Relaxed structures from a DFT study of the As vacancy at the Ga core of the 90° Shockley partial in GaAs (F-43m)

They can include metastable forms and reference structures, such as a clean host or a free molecule. Learned potentials proposed many of the starting structures, and made any amorphous part.

The defect in the dipole's cell (As287Ga288, charge -1), relaxed in r2SCAN:
575
Lattice="19.6274 -19.6999 0.0151 21.968 19.6999 -0.0305 0 0 16.0337" pbc="T T T"
As 20.486 -16.824 0.011
Ga 22.775 -15.996 0.015
As 22.649 -13.539 0.011
Ga 18.007 -12.712 0.012
As 10.982 -10.263 0.01
As 17.971 -10.25 0.006
As 24.892 -10.238 0.004
Ga 20.291 -9.433 0.009
Ga 27.191 -9.423 0.002
As 20.32 -6.974 0.007
As 27.208 -6.978 0.008
Ga 29.515 -6.182 0.021
Ga 22.639 -6.149 0.009
As 22.753 -3.69 0.006
As 29.568 -3.731 0.008
Ga 3.873 -2.859 0.008
Ga 25.08 -2.863 0.004
As 3.648 -0.394 0.02
Ga 1.257 0.426 0.001
Ga 20.775 0.419 -0.004
As 35.462 2.817 -0.003
As 14.269 2.947 0.046
As 21.106 2.867 0.006
Ga 30.597 3.605 0.045
Ga 16.578 3.715 0.029
Ga 23.453 3.703 0.004
Ga 37.772 3.702 -0.013
As 30.601 6.095 0.007
As 16.677 6.159 0.023
As 23.576 6.163 0.004
Ga 32.941 6.944 -0.01
Ga 12.15 7.031 0.01
Ga 18.979 6.981 0.009
Ga 25.916 6.978 0.003
As 19.018 9.433 0.006
As 12.142 9.45 0.009
As 25.965 9.45 -0.004
Ga 14.446 10.219 0.02
Ga 21.322 10.264 -0.003
Ga 28.298 10.285 -0.003
As 14.424 12.647 0.039
As 21.302 12.721 -0.009
As 28.306 12.769 -0.017
Ga 16.705 13.48 -0.018
Ga 23.609 13.551 -0.015
As 23.528 16.01 -0.021
Ga 13.633 0.569 0.117
As 7.665 2.955 0.052
Ga 31.892 -3.017 0.153
Ga 8.363 0.584 0.172
As 32.466 -0.627 0.586
As 34.723 -0.613 1.74
Ga 11.028 0.82 1.744
As 12.21 -3.525 1.78
Ga 12.171 -6.027 1.911
As 22.043 19.284 1.949
As 17.008 -16.82 2.011
Ga 19.312 -15.989 2.014
As 19.185 -13.534 2.012
As 26.049 -13.467 2.018
Ga 14.474 -12.75 2.011
Ga 21.49 -12.713 2.014
As 14.466 -10.262 1.997
As 21.447 -10.257 2.012
As 28.31 -10.229 2.013
Ga 30.617 -9.472 2.023
Ga 9.82 -9.398 2.014
Ga 16.799 -9.43 2.009
Ga 23.749 -9.428 2.013
As 30.607 -7.052 2.022
As 16.829 -6.958 2.004
As 23.773 -6.975 2.011
As 9.839 -6.897 2
Ga 26.079 -6.154 2.012
Ga 19.168 -6.15 2.009
As 5.089 -3.652 2.014
As 19.277 -3.688 2.007
As 26.175 -3.701 2.009
Ga 35.128 -3.027 1.986
Ga 21.621 -2.861 2.005
Ga 28.493 -2.906 2.022
Ga 7.417 -2.763 2.018
Ga 14.62 -2.819 1.964
As 28.794 -0.452 1.973
As 14.98 -0.376 1.973
As 21.919 -0.411 1.99
Ga 4.763 0.442 2.045
Ga 17.331 0.42 1.989
Ga 24.305 0.414 1.962
Ga 39.328 0.427 1.965
As 4.267 2.878 2.018
As 17.674 2.864 2.022
As 24.618 2.864 1.995
Ga 27.008 3.648 2.007
Ga 34.16 3.56 1.995
Ga 19.991 3.697 2.013
Ga 6.494 3.807 2.012
Ga 13.226 3.845 2.039
As 27.084 6.127 1.998
As 34.108 6.065 1.986
As 20.112 6.154 2.011
As 13.269 6.262 2.033
Ga 29.437 6.931 2.022
Ga 8.703 7.046 1.988
Ga 15.575 7.003 2.028
Ga 22.429 6.986 2.007
As 15.588 9.434 2.029
As 22.477 9.446 2.002
As 29.466 9.426 1.999
Ga 17.878 10.256 2.011
Ga 24.797 10.275 1.997
As 17.844 12.702 2.004
As 24.789 12.74 1.99
Ga 20.133 13.533 1.993
Ga 27.112 13.581 1.987
As 20.034 15.986 1.981
Ga 22.317 16.822 1.973
Ga 32.909 -6.312 2.082
As 31.713 2.777 2.089
As 10.905 3.181 2.076
As 32.89 -3.902 2.157
As 7.18 -0.297 2.156
Ga 31.109 0.379 2.317
As 11.684 -0.375 3.764
Ga 11.142 -2.797 3.869
As 38.124 -0.426 3.915
Ga 35.713 0.394 3.909
As 20.455 -16.827 4.024
Ga 22.738 -15.99 4.033
As 15.682 -13.548 4.012
As 22.627 -13.539 4.027
Ga 18.005 -12.722 4.016
Ga 24.908 -12.695 4.038
As 10.982 -10.274 4.011
As 17.971 -10.258 4.011
As 24.869 -10.254 4.028
Ga 13.3 -9.391 3.989
Ga 20.291 -9.439 4.017
Ga 27.162 -9.445 4.024
As 20.319 -6.979 4.011
As 27.164 -7.016 4.021
As 13.315 -6.894 3.955
Ga 29.468 -6.269 4.023
Ga 22.637 -6.152 4.016
Ga 15.668 -6.108 4.005
Ga 8.673 -6.03 4.011
As 29.484 -3.86 4.022
As 22.743 -3.696 4.009
As 36.241 -3.748 4.03
As 15.749 -3.638 4.005
As 8.689 -3.52 4.011
Ga 3.817 -2.874 3.999
Ga 18.126 -2.853 4.007
Ga 25.067 -2.872 4.015
As 3.499 -0.416 3.976
As 18.396 -0.402 4.035
As 25.345 -0.423 4
Ga 1.167 0.419 3.984
Ga 13.997 0.439 4.037
Ga 20.774 0.415 4.005
Ga 27.702 0.352 4.024
As 28.14 2.808 4.032
As 35.424 2.844 3.989
As 14.272 2.895 4.015
As 21.119 2.863 4.01
As 7.554 3.033 4.038
Ga 16.574 3.699 4.028
Ga 23.466 3.689 4.004
Ga 37.762 3.687 3.979
As 30.593 6.083 4.049
As 16.676 6.151 4.029
As 23.583 6.154 4.004
As 9.826 6.333 4.021
Ga 32.939 6.926 3.998
Ga 18.979 6.972 4.018
Ga 25.921 6.972 4
Ga 12.139 7.05 4.037
As 19.013 9.425 4.013
As 25.968 9.445 3.996
As 12.136 9.47 4.026
Ga 14.449 10.216 4.042
Ga 21.315 10.256 4.006
Ga 28.301 10.282 3.999
As 21.285 12.712 3.998
As 28.311 12.768 3.988
Ga 16.695 13.505 4.015
Ga 23.589 13.535 3.989
As 23.486 15.99 3.979
Ga 18.864 16.821 3.978
Ga 31.743 -3.029 4.139
Ga 30.565 3.589 4.101
Ga 9.789 3.936 4.101
As 14.43 12.636 4.066
Ga 8.071 0.647 4.298
As 31.32 -0.662 4.49
Ga 10.256 0.653 5.405
As 28.913 -0.54 5.931
As 16.973 -16.83 6.023
Ga 19.283 -16.003 6.03
As 19.17 -13.545 6.028
Ga 14.504 -12.714 6.017
Ga 21.476 -12.723 6.036
As 21.435 -10.267 6.028
As 14.478 -10.236 5.997
As 28.302 -10.214 6.042
Ga 30.612 -9.453 6.044
Ga 9.815 -9.422 6.017
Ga 16.808 -9.424 6.012
Ga 23.737 -9.437 6.036
As 16.837 -6.958 6.003
As 23.755 -6.988 6.027
As 30.603 -7.032 6.041
As 9.828 -6.93 6.008
Ga 26.063 -6.183 6.033
Ga 12.167 -6.071 5.984
Ga 19.171 -6.149 6.013
As 5.005 -3.718 6
As 19.277 -3.69 6.008
As 26.136 -3.739 6.025
As 12.211 -3.58 5.961
Ga 21.617 -2.866 6.011
Ga 28.427 -2.917 5.999
Ga 35.077 -2.914 6.026
Ga 7.302 -2.833 5.992
Ga 14.612 -2.791 6.034
As 34.815 -0.457 5.983
As 6.736 -0.422 6.044
As 21.879 -0.414 6.016
Ga 4.472 0.412 6.039
Ga 24.226 0.419 6.002
Ga 39.267 0.411 5.951
As 4.225 2.874 6.032
As 17.67 2.859 6.032
As 24.59 2.866 6.017
As 10.932 2.954 5.985
Ga 13.217 3.749 6.025
Ga 19.992 3.683 6.017
Ga 26.968 3.677 6.012
Ga 34.226 3.659 6.034
As 20.112 6.143 6.019
As 27.064 6.143 6.012
As 34.154 6.131 6.003
As 13.256 6.189 6.02
Ga 29.416 6.945 6.033
Ga 15.557 6.979 6.035
Ga 22.428 6.968 6.01
Ga 8.685 7.065 6.037
As 15.578 9.416 6.045
As 22.467 9.427 6.007
As 29.454 9.426 6.009
Ga 17.871 10.243 6.018
Ga 24.784 10.244 6.001
As 17.84 12.689 6.014
As 24.755 12.704 5.992
Ga 20.123 13.537 6
Ga 27.07 13.527 5.985
As 20.022 15.993 5.989
Ga 22.305 16.825 5.982
As 22.014 19.286 5.963
As 26.04 -13.489 6.058
Ga 32.903 -6.266 6.078
As 32.865 -3.848 6.121
Ga 17.254 0.418 6.068
As 31.891 2.803 6.103
Ga 6.471 3.773 6.058
As 14.857 -0.335 6.181
Ga 32.495 0.396 6.299
As 10.142 -0.423 7.605
Ga 10.807 -2.8 7.874
Ga 27.727 0.374 7.886
As 20.449 -16.832 8.042
As 15.684 -13.545 8.025
As 22.632 -13.544 8.046
Ga 18.002 -12.72 8.033
As 10.977 -10.281 8.025
As 17.967 -10.257 8.021
As 24.877 -10.251 8.047
Ga 13.303 -9.423 8.008
Ga 20.284 -9.438 8.029
As 20.311 -6.979 8.022
As 27.184 -7.008 8.044
As 13.335 -6.939 7.981
Ga 8.594 -6.154 8.009
Ga 22.626 -6.153 8.028
Ga 29.484 -6.213 8.044
Ga 15.682 -6.135 8.012
As 29.507 -3.782 8.019
As 36.229 -3.756 8.02
As 8.507 -3.698 7.994
As 15.784 -3.671 8.012
As 22.729 -3.697 8.022
Ga 3.816 -2.884 8.016
Ga 18.145 -2.868 8.02
Ga 25.046 -2.865 8.016
As 25.345 -0.421 7.994
As 38.251 -0.43 8.001
Ga 35.91 0.348 8.013
Ga 1.143 0.41 8.041
Ga 7.877 0.37 8.02
Ga 20.756 0.414 8.025
As 28.137 2.822 8.001
As 35.451 2.806 8.021
As 7.631 2.856 8.004
As 21.098 2.86 8.032
As 14.332 2.986 8.041
Ga 16.613 3.747 8.035
Ga 23.445 3.689 8.023
Ga 37.756 3.692 8.012
Ga 9.851 3.795 7.993
As 23.566 6.147 8.021
As 30.591 6.069 8.029
As 9.839 6.221 8.009
As 16.699 6.182 8.036
Ga 32.933 6.922 8.01
Ga 12.134 7.009 8.018
Ga 18.994 6.991 8.023
Ga 25.903 6.957 8.02
As 12.134 9.433 8.017
As 19.02 9.438 8.022
As 25.941 9.42 8.012
Ga 14.433 10.23 8.047
Ga 28.27 10.233 8.015
Ga 21.32 10.26 8.011
As 21.285 12.715 8.003
As 28.245 12.699 7.995
Ga 16.687 13.504 8.014
Ga 23.587 13.533 7.997
As 23.484 15.989 7.987
Ga 18.861 16.809 8.001
Ga 22.734 -15.999 8.053
Ga 24.914 -12.694 8.063
Ga 27.178 -9.448 8.062
Ga 31.796 -3.013 8.148
As 3.484 -0.429 8.089
As 18.406 -0.418 8.053
Ga 30.561 3.569 8.07
As 14.407 12.664 8.075
Ga 13.781 0.609 8.265
As 32.223 -0.651 8.491
Ga 11.532 0.586 9.29
As 12.187 -3.539 9.864
As 34.662 -0.512 9.91
As 10.98 2.929 9.948
As 17.001 -16.828 10.039
Ga 19.3 -15.995 10.047
As 19.179 -13.539 10.038
As 26.075 -13.548 10.049
Ga 14.467 -12.767 10.029
Ga 21.481 -12.719 10.045
As 14.464 -10.281 10.012
As 21.438 -10.263 10.034
Ga 30.62 -9.497 10.04
Ga 9.815 -9.421 10.03
Ga 16.795 -9.443 10.025
Ga 23.738 -9.432 10.044
As 30.611 -7.075 10.03
As 16.83 -6.973 10.022
As 23.758 -6.981 10.033
As 9.825 -6.929 10.008
Ga 19.164 -6.159 10.027
Ga 26.062 -6.163 10.033
Ga 12.157 -6.039 9.953
As 5.023 -3.702 10.022
As 19.277 -3.698 10.028
As 26.14 -3.713 10.022
Ga 7.342 -2.87 10.033
Ga 21.611 -2.866 10.026
Ga 28.449 -2.924 10.019
Ga 35.112 -2.903 10.026
Ga 14.617 -2.804 9.995
As 28.676 -0.466 9.961
As 21.871 -0.414 10.032
Ga 24.221 0.421 9.994
Ga 39.346 0.417 10.014
As 4.284 2.862 10.035
As 24.598 2.864 10.024
Ga 34.168 3.532 10.029
Ga 6.558 3.704 10.014
Ga 19.974 3.686 10.041
Ga 26.988 3.657 10.019
Ga 13.201 3.85 10.006
As 34.099 6.045 10.01
As 20.105 6.144 10.031
As 27.072 6.129 10.023
As 13.265 6.26 10.037
Ga 29.431 6.914 10.041
Ga 15.57 6.999 10.037
Ga 22.42 6.974 10.025
As 15.585 9.431 10.044
As 22.464 9.433 10.018
As 29.458 9.407 10.019
Ga 17.875 10.255 10.027
Ga 24.781 10.254 10.014
As 17.843 12.7 10.019
As 24.76 12.715 10.005
Ga 20.131 13.53 10.012
Ga 27.077 13.537 10.002
As 20.035 15.98 10
Ga 22.317 16.815 10
As 22.051 19.276 10.03
As 28.325 -10.302 10.055
Ga 32.891 -6.252 10.114
As 7.05 -0.416 10.149
As 14.983 -0.375 10.149
Ga 4.669 0.416 10.082
Ga 17.33 0.41 10.096
As 31.702 2.733 10.112
As 17.653 2.858 10.051
Ga 8.741 6.949 10.055
As 32.864 -3.824 10.176
Ga 30.969 0.352 10.307
As 11.076 -0.217 11.636
Ga 11.028 -2.692 11.87
Ga 27.608 0.386 11.947
Ga 35.863 0.388 11.866
As 20.482 -16.829 12.049
As 22.639 -13.551 12.046
As 15.687 -13.545 12.032
Ga 18.004 -12.718 12.036
Ga 24.928 -12.729 12.047
As 10.977 -10.281 12.032
As 17.97 -10.258 12.029
As 24.875 -10.281 12.039
Ga 27.168 -9.47 12.034
Ga 13.301 -9.412 12.002
Ga 20.287 -9.439 12.035
As 20.317 -6.983 12.03
As 27.159 -7.04 12.031
As 13.323 -6.924 11.964
Ga 29.468 -6.318 12.027
Ga 22.631 -6.152 12.033
Ga 8.658 -6.071 12.016
Ga 15.673 -6.123 12.021
As 29.456 -3.91 12.005
As 15.761 -3.657 12.014
As 22.736 -3.698 12.03
As 36.254 -3.75 12.021
As 8.653 -3.585 12.009
Ga 3.84 -2.882 12.037
Ga 18.132 -2.865 12.029
Ga 25.054 -2.874 12.026
As 25.291 -0.421 12.017
As 38.227 -0.429 11.995
Ga 8.409 0.482 12.035
As 28.129 2.814 12.043
As 35.451 2.834 12.02
As 7.69 2.863 12.024
As 14.181 2.912 12.036
As 21.107 2.865 12.041
Ga 16.515 3.679 12.043
Ga 23.453 3.697 12.027
Ga 37.767 3.695 12.003
As 16.656 6.134 12.042
As 23.575 6.158 12.027
Ga 32.937 6.922 12.016
Ga 18.963 6.96 12.033
Ga 25.912 6.976 12.021
As 12.131 9.438 12.045
As 19.01 9.414 12.026
As 25.959 9.445 12.017
Ga 21.312 10.251 12.024
Ga 28.292 10.271 12.014
As 21.291 12.708 12.016
As 28.296 12.753 12.001
Ga 16.697 13.505 12.027
Ga 23.595 13.535 12.013
As 23.503 15.992 12.004
Ga 18.885 16.817 12.004
Ga 22.773 -16.003 12.053
As 3.593 -0.419 12.094
As 18.426 -0.417 12.097
Ga 1.234 0.421 12.053
Ga 20.781 0.418 12.06
Ga 13.644 0.487 12.067
Ga 9.972 3.609 12.091
Ga 30.572 3.574 12.113
As 9.898 6.098 12.056
As 30.592 6.071 12.071
Ga 12.138 7.012 12.055
Ga 14.44 10.206 12.055
As 14.428 12.636 12.071
Ga 31.679 -3.035 12.186
As 31.161 -0.632 12.673
As 28.876 -0.611 13.782
As 12.217 -3.6 13.872
As 34.864 -0.461 13.904
As 16.997 -16.824 14.042
Ga 19.304 -15.995 14.046
As 19.178 -13.539 14.043
As 26.089 -13.531 14.044
Ga 14.509 -12.709 14.032
Ga 21.483 -12.721 14.046
As 21.438 -10.265 14.04
As 28.323 -10.252 14.033
As 14.481 -10.238 14.014
Ga 9.816 -9.413 14.037
Ga 16.811 -9.426 14.03
Ga 23.74 -9.438 14.036
As 16.843 -6.964 14.019
As 23.757 -6.989 14.037
As 9.83 -6.919 14.022
Ga 19.176 -6.153 14.032
Ga 26.065 -6.19 14.037
Ga 12.167 -6.078 13.968
As 5.079 -3.663 14.03
As 19.287 -3.698 14.028
As 26.13 -3.745 14.033
Ga 28.439 -3.011 13.996
Ga 21.625 -2.867 14.036
Ga 35.104 -2.924 14.009
Ga 7.409 -2.807 14.031
Ga 14.59 -2.807 14.01
As 21.916 -0.417 14.049
Ga 24.25 0.431 14.038
Ga 39.357 0.425 13.986
As 4.314 2.867 14.036
As 17.632 2.858 14.046
As 24.593 2.876 14.035
Ga 6.581 3.717 14.039
Ga 19.968 3.687 14.038
Ga 26.966 3.685 14.021
Ga 34.254 3.673 14.037
As 20.103 6.147 14.037
As 34.158 6.141 14.021
As 27.068 6.151 14.03
Ga 8.737 7.012 14.004
Ga 22.424 6.978 14.031
Ga 29.418 6.955 14.047
As 22.475 9.44 14.027
As 29.455 9.437 14.025
Ga 17.866 10.223 14.03
Ga 24.796 10.268 14.023
As 17.85 12.671 14.018
As 24.787 12.734 14.015
Ga 20.134 13.526 14.02
Ga 27.11 13.569 14.009
As 20.047 15.982 14.007
Ga 22.332 16.82 14.01
As 22.079 19.283 14.013
Ga 30.62 -9.461 14.059
As 30.612 -7.036 14.055
Ga 32.913 -6.27 14.084
As 32.884 -3.842 14.125
As 7.287 -0.332 14.111
As 14.759 -0.34 14.109
Ga 4.82 0.435 14.055
Ga 17.205 0.421 14.06
As 31.921 2.805 14.125
Ga 13.12 3.698 14.084
As 13.229 6.151 14.053
Ga 15.535 6.944 14.051
As 15.571 9.388 14.053
As 10.944 2.581 14.181
Ga 32.602 0.412 14.346
Ga 11.023 0.047 15.445
Ga 10.987 -2.56 15.73
Ga 27.881 0.403 15.94
Ga 35.95 0.373 15.904
As 15.688 -13.536 16.041
Ga 24.93 -12.684 16.032
Ga 13.309 -9.413 16.019
As 13.34 -6.932 15.978
Ga 15.686 -6.128 16.018
Ga 8.669 -6.046 16.032
As 36.254 -3.783 16.001
As 15.778 -3.666 16.002
As 8.661 -3.549 16.022
Ga 18.142 -2.869 16.026
As 18.421 -0.418 16.02
As 25.469 -0.42 15.97
As 38.268 -0.433 15.988
As 28.178 2.847 15.998
Ga 9.902 3.849 15.997
As 9.859 6.264 16.019
Ga 18.878 16.802 16.006
